Relaxed surfaces of MnAl2 (Immm)

Miller indices refer to the conventional cell with roughly a = 2.7 Å, b = 8.2 Å, c = 3.9 Å. A slab's termination, or an adsorbate's site, needn't be the most stable one. Unless it was free, the lattice is the bulk crystal's, which may come from another functional.

A (101) slab (40 Al and 20 Mn atoms), relaxed in r2SCAN:
60
Lattice="8.1063 0 0 -0.1902 9.4331 0 0 0 23.2151" pbc="T T F"
Al 3.078 0.189 7.113
Al 5.782 0.155 7.064
Al 1.668 2.569 7.096
Al 7.083 2.56 7.071
Al 2.983 4.906 7.113
Al 5.687 4.872 7.064
Al 1.573 7.286 7.096
Al 6.988 7.277 7.071
Mn 0.365 0.183 7.168
Mn 4.357 2.529 7.198
Mn 0.27 4.899 7.168
Mn 4.262 7.246 7.198
Mn 1.778 1.021 9.357
Al 4.468 0.985 9.406
Al 7.177 0.977 9.372
Al 3.073 3.34 9.416
Mn 5.794 3.34 9.376
Al 0.351 3.384 9.395
Mn 1.683 5.738 9.357
Al 4.373 5.702 9.406
Al 7.082 5.694 9.372
Al 0.256 8.101 9.395
Al 2.978 8.057 9.416
Mn 5.699 8.057 9.376
Al 0.55 1.824 11.598
Mn 3.252 1.834 11.624
Al 5.919 1.888 11.6
Al 1.818 4.232 11.617
Al 4.555 4.168 11.615
Mn 7.222 4.222 11.591
Al 0.455 6.54 11.598
Mn 3.157 6.551 11.624
Al 5.824 6.604 11.6
Al 1.723 8.949 11.617
Al 4.46 8.885 11.615
Mn 7.126 8.938 11.591
Al 3.391 0.362 13.843
Al 6.101 0.354 13.809
Al 2.017 2.672 13.82
Mn 4.68 2.716 13.839
Al 7.401 2.716 13.799
Al 3.296 5.079 13.843
Al 6.006 5.071 13.809
Al 1.922 7.389 13.82
Mn 4.585 7.433 13.839
Al 7.306 7.432 13.799
Mn 0.685 0.318 13.858
Mn 0.59 5.035 13.858
Mn 2.098 1.157 16.047
Mn 6.117 3.527 16.018
Mn 2.003 5.873 16.047
Mn 6.021 8.243 16.018
Al 7.491 1.15 16.102
Al 0.699 3.487 16.119
Al 3.391 3.496 16.144
Al 7.395 5.867 16.102
Al 0.604 8.203 16.119
Al 3.296 8.212 16.144
Al 4.787 1.184 16.151
Al 4.692 5.901 16.151
